Relaxed surfaces of BaMoNb2O6 (Cmcm)

Miller indices refer to the conventional cell with roughly a = 8.7 Å, b = 5.0 Å, c = 13.3 Å. A slab's termination, or an adsorbate's site, needn't be the most stable one. Unless it was free, the lattice is the bulk crystal's, which may come from another functional.

A (001) slab (4 Ba, 4 Mo, 8 Nb and 24 O atoms), relaxed in r2SCAN:
40
Lattice="5.0155 0 0 -0.0209 8.675 0 0 0 29.1801" pbc="T T F"
Ba 4.991 0.01 8.212
O 3.338 0.019 9.984
O 0.833 1.442 9.983
O 3.347 2.882 10.005
O 0.855 4.348 9.996
O 3.358 5.838 9.993
O 0.825 7.271 9.975
Mo 1.679 2.916 11.227
Nb 4.192 4.358 11.198
Nb 1.681 5.791 11.21
Nb 1.687 0.019 11.286
Nb 4.172 1.487 11.278
Mo 4.167 7.234 11.264
O 3.354 0.014 12.538
O 0.847 1.48 12.524
O 3.339 2.935 12.502
O 0.838 4.355 12.48
O 3.342 5.787 12.496
O 0.835 7.225 12.512
Ba 2.469 4.351 14.57
Ba 0.007 8.661 14.61
O 4.159 4.324 16.642
O 4.173 1.403 16.678
O 1.65 2.857 16.656
O 1.641 5.787 16.668
O 4.15 7.226 16.684
O 1.638 8.657 16.7
Nb 3.341 2.85 17.903
Nb 0.81 4.319 17.894
Mo 3.325 5.779 17.916
Mo 0.819 1.422 17.953
Nb 0.795 7.221 17.97
Nb 3.3 8.654 17.982
O 4.165 1.456 19.175
O 1.664 2.896 19.197
O 4.174 4.319 19.196
O 1.652 5.741 19.205
O 4.134 7.175 19.187
O 1.622 8.664 19.185
Ba 2.522 4.327 20.968

A (001) slab (2 Ba, 2 Mo, 4 Nb and 12 O atoms), relaxed in r2SCAN with the first 7 atoms held:
20
Lattice="5.005 0 0 -2.5025 4.3466 0 0 0 27.1011" pbc="T T F"
Mo 1.654 0 11.245
Nb 4.146 1.455 11.245
Nb 1.643 2.892 11.245
O 3.316 0 12.511
O 0.814 1.447 12.508
O 3.317 2.9 12.508
Ba 0 0 14.59
Ba 0.003 0 7.993
O 3.327 0 9.968
O 0.81 1.439 9.97
O 3.313 2.907 9.97
O 1.682 0 16.598
O -0.831 1.445 16.599
O 1.671 2.902 16.599
Mo 3.336 0 17.857
Nb 0.845 1.455 17.887
Nb -1.657 2.892 17.887
O 1.694 0 19.044
O 4.168 1.427 19.044
O 1.665 2.919 19.044
